Relaxed structures from a DFT study of Mo on Ge's site in GeO2 (P42/mnm)

They can include metastable forms and reference structures, such as a clean host or a free molecule. Learned potentials proposed many of the starting structures, and made any amorphous part.

A periodic cell (Ge47MoO96, charge +2), relaxed in HSE06:
144
Lattice="0 8.8155 8.5845 8.8155 0 -8.5845 0 8.8155 -8.5845" pbc="T T T"
O 7.463 7.488 -14.312
O 7.969 5.272 -12.883
Ge 6.616 6.609 -12.879
O 7.953 9.691 -12.885
Ge 6.652 11.06 -12.786
O 7.458 7.475 -11.45
Ge 4.409 8.818 -11.442
Ge 8.809 8.822 -11.429
O 5.765 10.174 -11.43
O 7.481 11.89 -11.402
O 7.958 5.254 -10.019
Ge 6.61 6.612 -10.018
O 5.259 7.96 -10.016
O 3.552 9.668 -10.016
O 7.962 9.672 -10.005
Ge 6.609 11.017 -9.98
O 5.263 12.37 -10.005
O 7.969 14.088 -10.007
O 7.474 3.067 -8.568
O 5.756 5.74 -8.58
O 3.057 7.465 -8.586
O 7.46 7.457 -8.586
Ge 4.407 8.815 -8.582
Ge 8.813 8.81 -8.58
O 5.756 10.164 -8.573
O 7.469 11.877 -8.574
O 7.947 0.838 -7.153
Mo 6.531 2.124 -7.153
O 5.245 3.54 -7.153
O 3.556 5.263 -7.153
O 7.963 5.26 -7.153
Ge 2.205 6.613 -7.153
Ge 6.608 6.616 -7.153
O 0.854 7.964 -7.153
O 5.255 7.955 -7.153
O 3.546 9.664 -7.153
O 7.967 9.665 -7.153
Ge 2.208 11.017 -7.153
Ge 6.614 11.022 -7.153
O 5.256 12.375 -7.153
O 7.971 14.086 -7.153
Ge 6.622 15.416 -7.153
O 5.768 1.361 -5.692
O 3.079 3.056 -5.727
O 7.474 3.067 -5.738
Ge 4.377 4.445 -5.697
O 5.756 5.74 -5.726
O 1.356 5.765 -5.721
O 3.057 7.465 -5.721
O 7.46 7.457 -5.721
Ge 0.036 8.785 -5.697
Ge 4.407 8.815 -5.724
Ge 8.813 8.81 -5.727
O 1.331 10.165 -5.726
O 5.756 10.164 -5.733
O 3.049 11.868 -5.721
O 7.469 11.877 -5.733
Ge 4.402 13.221 -5.727
O 5.755 14.586 -5.726
Ge 2.2 2.209 -4.294
O 5.283 3.546 -4.3
O 0.864 3.562 -4.299
O 3.556 5.26 -4.273
O 7.958 5.254 -4.288
Ge 2.21 6.618 -4.293
Ge 6.61 6.612 -4.288
O 0.852 7.965 -4.273
O 5.26 7.96 -4.29
O 3.552 9.668 -4.29
O 7.962 9.672 -4.302
Ge 2.203 11.018 -4.288
Ge 6.609 11.017 -4.326
O 0.846 12.366 -4.288
O 5.263 12.37 -4.302
O 3.549 14.075 -4.295
Ge 2.191 15.415 -4.271
O 5.256 16.784 -4.306
O 3.067 3.051 -2.866
Ge 0.014 4.422 -2.871
O 1.351 5.759 -2.87
O 5.758 5.756 -2.857
O 3.057 7.466 -2.858
O 7.458 7.475 -2.856
Ge 4.41 8.818 -2.865
Ge 8.809 8.822 -2.877
O 1.348 10.167 -2.857
O 5.765 10.174 -2.877
O 3.067 11.866 -2.856
O 7.481 11.89 -2.904
Ge 0.014 13.237 -2.851
Ge 4.414 13.218 -2.877
O 1.351 14.575 -2.852
O 5.758 14.572 -2.865
O 3.057 16.281 -2.864
Ge 4.414 4.402 -2.844
Ge 2.191 6.599 -1.451
Ge 6.652 11.06 -1.52
Ge 2.203 2.203 -1.434
O 0.846 3.551 -1.434
O 3.549 5.26 -1.427
Ge 6.616 6.609 -1.428
O 0.851 7.957 -1.427
O 5.257 7.968 -1.416
O 3.56 9.665 -1.416
O 7.953 9.691 -1.422
Ge 2.2 11.025 -1.428
O 0.864 12.377 -1.423
O 5.283 12.361 -1.422
O 3.556 14.076 -1.449
Ge 2.21 15.434 -1.429
O 0.852 16.78 -1.449
O 1.331 1.349 0.004
O 3.049 3.053 -0.001
Ge 0.026 4.434 -0.003
Ge 4.402 4.406 0.005
O 1.343 5.752 -0.011
O 5.755 5.771 0.004
O 3.022 7.43 0.005
O 7.463 7.488 0.005
Ge 4.306 8.715 -0.007
O 1.362 10.163 0.004
O 5.768 10.176 -0.03
O 3.079 11.872 0.005
Ge 0.004 13.228 0.002
Ge 4.377 13.26 -0.024
O 1.356 14.58 -0.001
Ge 0.036 17.601 -0.024
O 0.851 3.556 1.431
O 3.539 5.26 1.431
Ge 2.165 6.573 1.431
O 0.852 7.947 1.431
O 5.257 7.981 1.431
O 3.573 9.665 1.431
Ge 2.192 11.031 1.431
O 0.862 12.379 1.431
Ge 0.026 4.434 2.866
O 1.343 5.752 2.873
O 3.022 7.43 2.857
Ge 4.306 8.715 2.87
O 1.362 10.163 2.858
Ge 0.004 13.228 2.861
O 0.851 7.957 4.289
O 3.56 9.665 4.278
O 1.348 10.167 5.719

A periodic cell (Ge47MoO96, charge +1, net moment 1 μB), relaxed in HSE06:
144
Lattice="0 8.8155 8.5845 8.8155 0 -8.5845 0 8.8155 -8.5845" pbc="T T T"
O 7.46 7.461 -14.308
Ge 8.788 8.789 -14.296
Ge 6.611 6.612 -12.869
O 7.956 9.664 -12.87
Ge 6.612 11.02 -12.875
Ge 4.404 8.819 -11.459
O 7.464 7.464 -11.445
Ge 8.809 8.81 -11.437
O 5.754 10.168 -11.447
O 7.468 11.871 -11.445
O 7.956 5.267 -10.03
Ge 6.611 6.612 -10.017
O 5.266 7.957 -10.03
O 3.555 9.668 -10.02
O 7.955 9.666 -10.01
Ge 6.61 11.019 -10.017
O 5.266 12.375 -10.021
O 7.96 14.078 -10.01
O 7.48 3.059 -8.583
Ge 4.41 4.411 -8.582
Ge 8.785 4.438 -8.609
O 5.76 5.761 -8.585
O 3.059 7.48 -8.583
O 7.462 7.463 -8.585
Ge 4.437 8.786 -8.609
Ge 8.812 8.812 -8.582
O 5.742 10.164 -8.583
O 7.455 11.872 -8.582
Ge 8.813 13.225 -8.58
O 7.981 0.864 -7.153
Ge 6.611 2.207 -7.153
O 5.268 3.56 -7.153
O 3.559 5.269 -7.153
O 7.959 5.264 -7.153
Ge 2.207 6.611 -7.153
Ge 6.611 6.612 -7.153
O 0.863 7.982 -7.153
O 5.263 7.959 -7.153
O 3.562 9.661 -7.153
O 7.954 9.664 -7.153
Mo 2.203 11.019 -7.153
Ge 6.612 11.016 -7.153
O 5.241 12.36 -7.153
O 7.957 14.081 -7.153
Ge 6.611 15.427 -7.153
O 5.767 1.351 -5.725
O 3.059 3.06 -5.733
O 7.48 3.059 -5.724
Ge 4.41 4.411 -5.725
Ge 8.785 4.438 -5.697
O 1.351 5.768 -5.725
O 5.76 5.761 -5.722
O 3.059 7.48 -5.724
O 7.462 7.463 -5.722
Ge 4.437 8.786 -5.697
Ge 8.812 8.812 -5.725
O 1.34 10.156 -5.655
O 5.742 10.164 -5.724
O 3.066 11.883 -5.655
O 7.455 11.872 -5.725
Ge 8.813 13.225 -5.727
Ge 4.434 13.25 -5.712
O 5.762 14.578 -5.723
O 5.267 3.558 -4.297
O 3.557 5.268 -4.297
O 7.956 5.267 -4.276
Ge 2.203 6.613 -4.29
Ge 6.611 6.612 -4.29
O 0.848 7.957 -4.286
O 5.266 7.957 -4.276
O 3.555 9.668 -4.287
O 7.955 9.666 -4.297
Ge 6.61 11.019 -4.29
O 0.852 12.371 -4.287
O 5.266 12.375 -4.286
O 3.559 14.082 -4.286
O 7.96 14.078 -4.296
Ge 2.203 15.426 -4.29
O 5.262 16.776 -4.296
Ge 2.203 11.02 -4.219
O 3.06 3.061 -2.894
Ge 0.003 4.405 -2.875
Ge 4.413 4.413 -2.869
O 1.352 5.755 -2.862
O 5.759 5.759 -2.862
O 3.055 7.469 -2.86
O 7.464 7.464 -2.862
Ge 8.809 8.81 -2.869
O 5.754 10.168 -2.86
O 7.468 11.871 -2.862
Ge 4.413 13.229 -2.853
O 1.352 14.57 -2.86
O 5.759 14.575 -2.86
O 3.055 16.284 -2.862
Ge 4.404 8.819 -2.848
O 1.347 10.163 -2.828
O 3.06 11.876 -2.828
Ge 0.003 13.22 -2.848
Ge 2.203 2.204 -1.504
O 0.852 3.556 -1.436
O 3.559 5.266 -1.437
Ge 2.203 6.611 -1.432
Ge 6.611 6.612 -1.438
O 0.85 7.956 -1.425
O 5.262 7.96 -1.426
O 3.554 9.668 -1.419
O 7.956 9.664 -1.437
Ge 2.203 11.019 -1.402
Ge 6.612 11.02 -1.432
O 0.852 12.371 -1.419
O 5.267 12.373 -1.425
O 3.557 14.083 -1.425
Ge 2.203 15.428 -1.432
O 0.848 16.773 -1.437
O 1.34 1.341 -0.068
O 3.067 3.067 -0.068
Ge 4.434 4.435 -0.011
O 1.348 5.743 0.002
O 5.762 5.763 0.001
O 3.056 7.456 0.002
O 7.46 7.461 0.001
Ge 4.409 8.814 0.004
Ge 8.788 8.789 -0.011
O 1.347 10.164 0.011
O 5.767 10.167 0.002
O 3.059 11.875 0.011
O 1.351 14.583 0.002
O 0.845 3.562 1.431
O 3.544 5.241 1.431
Ge 2.2 6.612 1.431
O 0.848 7.955 1.431
O 5.265 7.958 1.431
O 3.557 9.666 1.431
Ge 2.203 11.019 1.431
O 0.849 12.373 1.431
O 1.348 5.743 2.86
O 3.056 7.456 2.86
Ge 4.409 8.814 2.858
O 1.347 10.164 2.851
O 0.85 7.956 4.287
O 3.554 9.668 4.281
Ge 2.203 11.019 4.264
O 0.852 12.371 4.281
O 1.347 10.163 5.69

A periodic cell (Ge47MoO96, net moment 2 μB), relaxed in HSE06:
144
Lattice="0 8.8155 8.5845 8.8155 0 -8.5845 0 8.8155 -8.5845" pbc="T T T"
O 7.457 7.458 -14.299
O 7.965 5.267 -12.877
Ge 6.614 6.614 -12.87
O 5.266 7.966 -12.877
O 7.959 9.672 -12.844
Ge 8.812 4.407 -11.447
O 7.463 7.464 -11.436
Ge 4.407 8.812 -11.447
O 5.754 10.168 -11.44
O 7.463 11.877 -11.44
O 7.96 5.258 -10.012
Ge 6.61 6.61 -10.012
O 5.257 7.96 -10.012
O 3.551 9.67 -10.017
O 7.96 9.671 -10.006
Ge 6.608 11.023 -10.012
O 5.26 12.37 -10.017
O 7.961 14.08 -10.017
O 7.472 3.042 -8.584
Ge 4.407 4.408 -8.584
Ge 8.814 4.405 -8.584
O 5.755 5.756 -8.584
O 3.041 7.473 -8.584
O 7.462 7.463 -8.584
Ge 4.404 8.814 -8.584
O 5.754 10.168 -8.584
O 7.462 11.877 -8.584
O 5.259 3.556 -7.154
O 3.556 5.26 -7.154
O 7.96 5.258 -7.156
Ge 6.61 6.61 -7.155
O 5.257 7.96 -7.156
O 3.551 9.67 -7.151
O 7.96 9.671 -7.162
Ge 6.608 11.023 -7.156
O 5.26 12.37 -7.151
O 7.961 14.08 -7.151
Ge 6.601 2.214 -7.137
Ge 2.213 6.602 -7.137
Ge 2.226 11.043 -7.139
Ge 6.588 15.404 -7.139
O 7.929 0.886 -7.044
O 0.885 7.93 -7.044
O 5.735 1.367 -5.707
O 3.058 3.058 -5.724
O 7.448 3.08 -5.707
Ge 4.407 4.408 -5.718
Ge 8.812 4.408 -5.721
O 1.366 5.736 -5.707
O 5.757 5.757 -5.724
O 3.079 7.449 -5.707
O 7.463 7.464 -5.732
Ge -0.001 8.816 -5.672
Ge 4.407 8.812 -5.721
O 1.357 10.173 -5.715
O 5.754 10.168 -5.728
O 3.063 11.879 -5.714
O 7.463 11.877 -5.728
Ge 4.407 13.223 -5.722
O 5.752 14.568 -5.714
Ge 6.607 2.208 -4.283
O 5.259 3.556 -4.288
O 3.556 5.26 -4.288
O 7.965 5.267 -4.291
Ge 2.207 6.608 -4.283
Ge 6.614 6.614 -4.298
O 0.855 7.96 -4.26
O 5.266 7.966 -4.291
O 3.548 9.666 -4.292
O 7.959 9.672 -4.324
Ge 2.201 11.017 -4.286
Ge 6.607 11.024 -4.3
O 0.85 12.364 -4.292
O 5.259 12.372 -4.295
O 3.556 14.075 -4.296
O 3.063 3.064 -2.87
Ge 4.407 4.408 -2.861
O 1.352 5.754 -2.855
O 5.752 5.752 -2.87
O 3.061 7.464 -2.855
O 7.457 7.458 -2.869
Ge 4.408 8.819 -2.863
O 1.351 10.167 -2.851
O 5.735 10.182 -2.877
O 3.058 11.874 -2.86
O 7.448 11.895 -2.877
Ge 0.003 13.224 -2.863
Ge 4.407 13.223 -2.866
O 1.366 14.551 -2.877
O 5.757 14.573 -2.86
O 3.079 16.265 -2.877
Ge -0.001 8.816 -2.84
O 7.929 9.702 -1.539
O 0.885 16.745 -1.54
Ge 2.227 2.227 -1.444
O 0.854 3.552 -1.432
O 3.554 5.261 -1.432
Ge 2.207 6.609 -1.428
Ge 6.588 6.589 -1.444
O 0.855 7.96 -1.421
O 5.263 7.961 -1.432
O 3.558 9.671 -1.428
Ge 2.205 11.021 -1.428
Ge 6.601 11.029 -1.446
O 0.855 12.374 -1.428
O 5.259 12.372 -1.43
O 3.556 14.075 -1.43
Ge 2.213 15.418 -1.447
Mo 0 0 0.001
O 1.389 1.389 0.001
O 3.073 3.074 0.001
Ge 4.407 4.408 0.001
O 5.741 5.742 0.001
O 1.352 5.754 0
O 7.426 7.427 0.001
O 3.061 7.463 0
Ge 0 8.816 0
Ge 4.411 8.817 0.001
O 1.352 10.168 0
O 5.773 10.158 0.001
O 3.059 11.875 0.001
Ge 0.001 13.227 0.001
O 1.342 14.589 0.001
O 0.854 3.552 1.433
O 3.554 5.261 1.433
Ge 2.207 6.609 1.429
O 0.855 7.96 1.422
O 5.263 7.961 1.433
O 3.558 9.671 1.429
Ge 2.205 11.021 1.429
O 0.855 12.374 1.429
Ge 0 8.816 2.841
O 1.352 5.754 2.856
O 3.061 7.464 2.856
Ge 4.408 8.819 2.864
O 1.351 10.167 2.852
Ge 0.003 13.224 2.864
Ge 2.208 6.608 4.284
O 0.855 7.96 4.261
O 3.548 9.666 4.293
Ge 2.201 11.017 4.287
O 0.85 12.365 4.293
Ge 0 8.816 5.673
O 1.357 10.173 5.716

A periodic cell (Ge47MoO96, charge +2), relaxed in DD-r2SCAN (24.9% exact exchange):
144
Lattice="0 8.7384 8.5328 8.7384 0 -8.5328 0 8.7384 -8.5328" pbc="T T T"
O 7.401 7.424 -14.225
O 7.896 5.228 -12.805
Ge 6.558 6.551 -12.8
O 7.88 9.607 -12.807
Ge 6.587 10.956 -12.707
O 7.396 7.412 -11.38
Ge 4.369 8.739 -11.371
Ge 8.732 8.745 -11.359
O 5.71 10.08 -11.358
O 7.416 11.786 -11.336
O 7.886 5.211 -9.957
Ge 6.552 6.554 -9.957
O 5.216 7.887 -9.954
O 3.517 9.585 -9.954
O 7.889 9.59 -9.944
Ge 6.552 10.921 -9.919
O 5.22 12.259 -9.944
O 7.896 13.966 -9.948
O 7.411 3.042 -8.521
O 5.703 5.687 -8.529
O 3.032 7.402 -8.535
O 7.398 7.395 -8.533
Ge 4.368 8.737 -8.53
Ge 8.737 8.734 -8.527
O 5.703 10.072 -8.521
O 7.406 11.776 -8.522
Ge 4.364 13.106 -8.527
O 7.882 0.83 -7.11
Mo 6.482 2.113 -7.11
O 5.198 3.514 -7.11
O 3.52 5.22 -7.11
O 7.89 5.214 -7.11
Ge 2.185 6.555 -7.11
Ge 6.55 6.559 -7.11
O 0.851 7.89 -7.11
O 5.211 7.882 -7.11
O 3.512 9.581 -7.11
O 7.894 9.583 -7.11
Ge 2.189 10.92 -7.11
Ge 6.555 10.925 -7.11
O 5.214 12.264 -7.11
O 7.898 13.966 -7.11
Ge 6.563 15.282 -7.11
O 5.709 1.34 -5.654
O 3.055 3.032 -5.692
O 7.41 3.042 -5.699
Ge 4.335 4.408 -5.662
O 1.341 5.711 -5.685
O 5.703 5.687 -5.691
O 3.032 7.402 -5.685
O 7.398 7.395 -5.687
Ge 0.038 8.705 -5.662
Ge 4.368 8.737 -5.69
Ge 8.737 8.734 -5.692
O 1.317 10.073 -5.691
O 5.703 10.072 -5.699
O 3.025 11.768 -5.687
O 7.406 11.776 -5.698
Ge 4.364 13.106 -5.692
O 5.702 14.456 -5.691
Ge 2.182 2.189 -4.267
O 0.858 3.527 -4.272
O 5.238 3.512 -4.274
O 7.886 5.211 -4.263
Ge 2.189 6.559 -4.266
Ge 6.552 6.554 -4.263
O 5.216 7.887 -4.266
O 3.517 9.585 -4.266
O 7.889 9.59 -4.276
Ge 2.184 10.922 -4.263
Ge 6.552 10.921 -4.301
O 0.841 12.256 -4.263
O 5.22 12.259 -4.276
O 3.516 13.955 -4.269
O 5.214 16.634 -4.277
O 3.522 5.218 -4.246
O 0.848 7.891 -4.246
Ge 2.174 15.282 -4.247
Ge 0.012 4.382 -2.853
O 1.336 5.706 -2.851
Ge 8.732 8.745 -2.861
O 5.71 10.08 -2.862
O 7.416 11.786 -2.884
Ge 4.375 13.102 -2.861
O 3.042 3.027 -2.848
Ge 4.375 4.364 -2.827
O 5.706 5.702 -2.84
O 3.033 7.403 -2.841
O 7.396 7.412 -2.84
Ge 4.369 8.739 -2.849
O 1.333 10.076 -2.84
O 3.042 11.766 -2.84
Ge 0.012 13.12 -2.834
O 1.336 14.445 -2.836
O 5.706 14.441 -2.847
O 3.033 16.142 -2.847
Ge 6.587 10.956 -1.513
Ge 2.184 2.183 -1.424
O 0.841 3.517 -1.424
O 3.516 5.217 -1.418
Ge 2.174 6.544 -1.44
Ge 6.558 6.551 -1.42
O 0.847 7.886 -1.418
O 5.214 7.895 -1.41
O 3.526 9.584 -1.41
O 7.88 9.607 -1.413
Ge 2.182 10.927 -1.42
O 5.237 12.25 -1.413
O 0.858 12.266 -1.415
O 3.521 13.956 -1.441
Ge 2.189 15.298 -1.421
O 0.848 16.63 -1.441
O 1.317 1.334 0.004
O 3.025 3.03 -0.001
Ge 0.029 4.399 -0.004
O 1.332 5.702 -0.009
O 5.702 5.718 0.004
O 3.002 7.372 0.005
O 7.401 7.424 0.005
Ge 4.279 8.648 -0.008
O 1.348 10.072 0.004
O 5.709 10.078 -0.033
O 3.055 11.771 0.005
Ge 0.004 13.112 0.002
Ge 4.335 13.146 -0.026
O 1.341 14.45 -0.002
Ge 0.038 17.443 -0.026
O 0.844 3.521 1.423
O 3.508 5.218 1.423
Ge 2.153 6.522 1.423
O 0.848 7.877 1.423
O 5.216 7.91 1.423
O 3.54 9.586 1.423
Ge 2.174 10.933 1.423
O 0.858 12.268 1.423
Ge 0.029 4.399 2.849
O 3.002 7.372 2.841
O 1.348 10.072 2.841
Ge 0.004 13.112 2.843
O 1.332 5.702 2.854
Ge 4.279 8.649 2.854
O 0.847 7.886 4.263
O 3.526 9.584 4.255
O 1.333 10.075 5.686

A periodic cell (Ge47MoO96, charge +1, net moment 1 μB), relaxed in DD-r2SCAN (24.9% exact exchange):
144
Lattice="0 8.7384 8.5328 8.7384 0 -8.5328 0 8.7384 -8.5328" pbc="T T T"
O 7.397 7.399 -14.221
Ge 8.711 8.713 -14.209
Ge 6.553 6.554 -12.791
O 7.883 9.582 -12.791
Ge 6.554 10.923 -12.797
O 7.401 7.402 -11.376
Ge 4.365 8.742 -11.39
Ge 8.732 8.733 -11.368
O 5.701 10.077 -11.377
O 7.406 11.77 -11.375
O 7.883 5.224 -9.97
Ge 6.553 6.554 -9.956
O 5.223 7.884 -9.97
O 3.521 9.586 -9.96
Ge 6.552 10.924 -9.956
O 5.223 12.265 -9.961
O 7.883 9.584 -9.949
O 7.887 13.958 -9.949
Ge 8.706 4.401 -8.558
Ge 4.4 8.707 -8.558
O 7.416 3.036 -8.531
Ge 4.372 4.373 -8.53
O 5.707 5.708 -8.534
O 3.035 7.417 -8.531
O 7.399 7.4 -8.534
Ge 8.734 8.736 -8.53
O 5.69 10.073 -8.531
O 7.392 11.772 -8.53
Ge 8.736 13.11 -8.528
O 7.911 0.86 -7.11
Ge 6.553 2.188 -7.11
O 5.225 3.526 -7.11
O 3.525 5.226 -7.11
O 7.885 5.222 -7.11
Ge 2.187 6.554 -7.11
Ge 6.553 6.554 -7.11
O 0.859 7.912 -7.11
O 5.221 7.886 -7.11
O 3.533 9.574 -7.11
O 7.881 9.582 -7.11
Mo 2.184 10.923 -7.11
Ge 6.554 10.92 -7.11
O 5.196 12.248 -7.11
O 7.885 13.96 -7.11
Ge 6.553 15.293 -7.11
O 5.714 1.336 -5.69
O 3.035 3.036 -5.698
O 7.416 3.036 -5.689
Ge 4.372 4.373 -5.69
Ge 8.706 4.401 -5.661
O 1.335 5.715 -5.69
O 5.707 5.708 -5.686
O 3.035 7.417 -5.689
O 7.399 7.4 -5.686
Ge 4.4 8.707 -5.661
Ge 8.734 8.736 -5.69
O 5.69 10.073 -5.689
O 7.392 11.772 -5.69
Ge 4.395 13.134 -5.676
Ge 8.736 13.11 -5.692
O 5.709 14.448 -5.689
O 1.324 10.063 -5.612
O 3.044 11.784 -5.612
O 5.223 3.524 -4.271
O 3.523 5.225 -4.271
Ge 2.184 6.555 -4.264
Ge 6.553 6.554 -4.263
O 0.843 7.884 -4.259
O 3.521 9.586 -4.26
O 7.883 9.584 -4.271
Ge 6.552 10.924 -4.264
O 0.846 12.261 -4.26
O 5.223 12.265 -4.259
O 3.525 13.963 -4.259
O 7.887 13.958 -4.27
Ge 2.184 15.292 -4.264
O 5.219 16.627 -4.27
O 7.883 5.224 -4.249
O 5.223 7.884 -4.249
Ge 2.184 10.923 -4.191
O 3.036 3.037 -2.877
Ge 0.002 4.366 -2.857
Ge 4.374 4.375 -2.852
Ge 8.732 8.733 -2.852
O 1.337 5.702 -2.845
O 5.705 5.706 -2.844
O 3.031 7.407 -2.842
O 7.401 7.402 -2.844
Ge 4.365 8.742 -2.83
O 1.332 10.072 -2.81
O 5.701 10.077 -2.842
O 3.036 11.775 -2.81
O 7.406 11.77 -2.845
Ge 0.002 13.105 -2.83
Ge 4.374 13.113 -2.835
O 1.337 14.44 -2.842
O 5.705 14.445 -2.843
O 3.031 16.145 -2.845
Ge 2.184 2.185 -1.496
O 0.846 3.523 -1.427
O 3.525 5.224 -1.428
Ge 2.184 6.553 -1.423
Ge 6.553 6.554 -1.429
O 0.845 7.884 -1.416
O 5.219 7.889 -1.417
O 3.52 9.587 -1.409
O 7.883 9.582 -1.428
Ge 2.184 10.923 -1.392
Ge 6.554 10.923 -1.423
O 0.847 12.26 -1.409
O 5.224 12.263 -1.416
O 3.523 13.963 -1.416
Ge 2.184 15.293 -1.423
O 0.843 16.623 -1.428
O 1.324 1.325 -0.075
O 3.044 3.045 -0.075
Ge 4.395 4.396 -0.011
O 1.333 5.691 0.002
O 5.709 5.71 0.002
O 3.032 7.393 0.003
O 7.397 7.399 0.002
Ge 4.37 8.737 0.005
Ge 8.711 8.713 -0.011
O 1.333 10.072 0.011
O 5.714 10.075 0.003
O 3.035 11.775 0.012
O 1.335 14.454 0.003
O 0.834 3.534 1.423
O 3.509 5.197 1.423
Ge 2.181 6.555 1.423
O 0.843 7.882 1.423
O 5.221 7.886 1.423
O 3.523 9.584 1.423
Ge 2.184 10.923 1.423
O 0.845 12.263 1.423
O 1.333 5.691 2.844
O 3.032 7.393 2.843
Ge 4.37 8.737 2.841
O 1.333 10.072 2.834
Ge 2.184 10.923 4.238
O 0.845 7.884 4.262
O 3.52 9.587 4.255
O 0.847 12.26 4.255
O 1.332 10.072 5.656

A periodic cell (Ge47MoO96, net moment 2 μB), relaxed in DD-r2SCAN (24.9% exact exchange):
144
Lattice="0 8.7384 8.5328 8.7384 0 -8.5328 0 8.7384 -8.5328" pbc="T T T"
O 7.394 7.396 -14.212
O 7.893 5.224 -12.799
Ge 6.556 6.557 -12.792
O 5.223 7.893 -12.799
O 7.887 9.59 -12.766
Ge 8.734 4.37 -11.378
O 7.4 7.401 -11.366
Ge 4.368 8.736 -11.378
O 5.701 10.076 -11.371
O 7.4 11.776 -11.371
O 7.887 5.214 -9.951
Ge 6.551 6.552 -9.952
O 5.213 7.888 -9.951
O 3.518 9.589 -9.956
Ge 6.55 10.926 -9.952
O 5.217 12.259 -9.957
O 7.888 13.958 -9.956
O 7.887 9.589 -9.945
O 7.41 3.017 -8.532
Ge 4.368 4.37 -8.532
Ge 8.737 4.366 -8.532
O 5.702 5.703 -8.532
O 3.016 7.411 -8.532
O 7.4 7.401 -8.532
Ge 4.365 8.738 -8.532
O 5.7 10.077 -8.532
O 7.4 11.776 -8.532
Ge 6.542 2.196 -7.093
O 5.215 3.523 -7.111
O 3.522 5.216 -7.111
O 7.887 5.214 -7.112
Ge 2.195 6.543 -7.092
Ge 6.552 6.552 -7.112
O 5.214 7.888 -7.112
O 3.518 9.588 -7.107
O 7.887 9.589 -7.119
Ge 2.209 10.948 -7.095
Ge 6.55 10.927 -7.112
O 5.217 12.259 -7.107
O 7.888 13.958 -7.107
Ge 6.529 15.268 -7.095
O 7.856 0.882 -6.995
O 0.883 7.856 -6.992
O 5.682 1.353 -5.672
O 3.033 3.034 -5.689
O 7.385 3.057 -5.672
Ge 4.369 4.37 -5.682
Ge 8.735 4.369 -5.686
O 1.352 5.681 -5.671
O 5.704 5.705 -5.689
O 3.057 7.385 -5.671
O 7.401 7.401 -5.698
Ge 4.369 8.735 -5.686
O 1.342 10.082 -5.679
O 5.701 10.076 -5.693
O 3.039 11.778 -5.678
O 7.4 11.776 -5.693
Ge 4.368 13.108 -5.687
O 5.698 14.438 -5.678
Ge 0 8.738 -5.635
Ge 6.549 2.189 -4.257
O 5.216 3.523 -4.262
O 3.522 5.216 -4.261
O 7.892 5.224 -4.265
Ge 2.188 6.55 -4.257
Ge 6.556 6.557 -4.272
O 5.223 7.894 -4.265
O 3.514 9.584 -4.266
O 7.886 9.59 -4.298
Ge 2.181 10.921 -4.259
Ge 6.549 10.928 -4.274
O 0.844 12.254 -4.266
O 5.215 12.261 -4.269
O 3.521 13.955 -4.269
O 0.851 7.887 -4.233
O 3.039 3.04 -2.853
O 5.698 5.699 -2.853
O 7.394 7.395 -2.851
Ge 8.737 8.74 -2.896
O 5.68 10.092 -2.86
O 7.384 11.796 -2.86
O 1.352 14.421 -2.859
O 3.055 16.125 -2.859
Ge 4.369 4.369 -2.844
O 1.337 5.702 -2.838
O 3.036 7.401 -2.838
Ge -0.001 8.739 -2.822
Ge 4.368 8.742 -2.845
O 1.336 10.076 -2.833
O 3.033 11.773 -2.842
Ge 0.002 13.108 -2.845
Ge 4.368 13.108 -2.849
O 5.704 14.443 -2.842
O 7.854 9.622 -1.539
O 0.881 16.595 -1.536
Ge 2.208 2.21 -1.436
O 0.849 3.519 -1.424
O 3.52 5.218 -1.424
Ge 6.528 6.53 -1.436
Ge 2.187 6.551 -1.419
O 0.85 7.888 -1.412
O 5.219 7.889 -1.424
O 3.523 9.589 -1.418
Ge 2.185 10.925 -1.419
Ge 6.542 10.934 -1.439
O 0.85 12.263 -1.419
O 5.215 12.262 -1.42
O 3.522 13.954 -1.42
Ge 2.195 15.281 -1.438
Mo -0.001 0 0.001
O 1.381 1.382 0.001
O 3.051 3.052 0.001
Ge 4.369 4.369 0.001
O 1.337 5.701 0.001
O 5.686 5.687 0.001
O 3.037 7.401 0.001
O 7.356 7.357 0.001
Ge -0.001 8.739 0.001
Ge 4.372 8.74 0.001
O 1.337 10.077 0.001
O 5.721 10.066 0.001
O 3.035 11.774 0.001
Ge 0 13.111 0.001
O 1.327 14.46 0.001
O 0.849 3.519 1.425
O 3.52 5.218 1.426
Ge 2.187 6.551 1.421
O 0.85 7.888 1.414
O 5.219 7.889 1.425
O 3.524 9.589 1.42
Ge 2.185 10.925 1.421
O 0.85 12.263 1.42
O 1.337 5.702 2.84
O 3.036 7.401 2.84
Ge -0.001 8.739 2.824
Ge 4.369 8.742 2.847
O 1.337 10.076 2.835
Ge 0.003 13.108 2.847
O 0.85 7.888 4.235
Ge 2.188 6.55 4.259
O 3.514 9.584 4.268
Ge 2.181 10.921 4.261
O 0.844 12.253 4.268
O 1.343 10.082 5.681
